Relaxed point defects in SiNbSb (P4/nmm)

Each is one defect in a periodic cell, named by the atoms that it adds and removes. Nearby atoms may have rearranged, and its site needn't be the most stable one. Unless it was free, the lattice is the bulk crystal's, which may come from another functional.

One interstitial H atom (HNb4Sb4Si4), relaxed in r2SCAN with the lattice free:
13
Lattice="-3.6829 -3.674 -0.009 -3.6829 3.674 -0.009 11.0282 0 -8.22" pbc="T T T"
Si 8.215 -0.916 -8.213
Si 8.215 2.783 -8.213
Si 6.411 -2.741 -8.093
Nb 4.547 -2.741 -6.264
Nb 4.55 0.933 -6.251
Sb 2.708 -0.91 -5.094
Sb 2.708 2.777 -5.094
Sb 0.825 -2.741 -3.227
Sb 0.889 0.933 -3.165
Nb -0.974 -0.888 -1.96
Nb -0.974 2.755 -1.96
H -1.432 0.933 -1.458
Si -4.641 0.933 -0.011
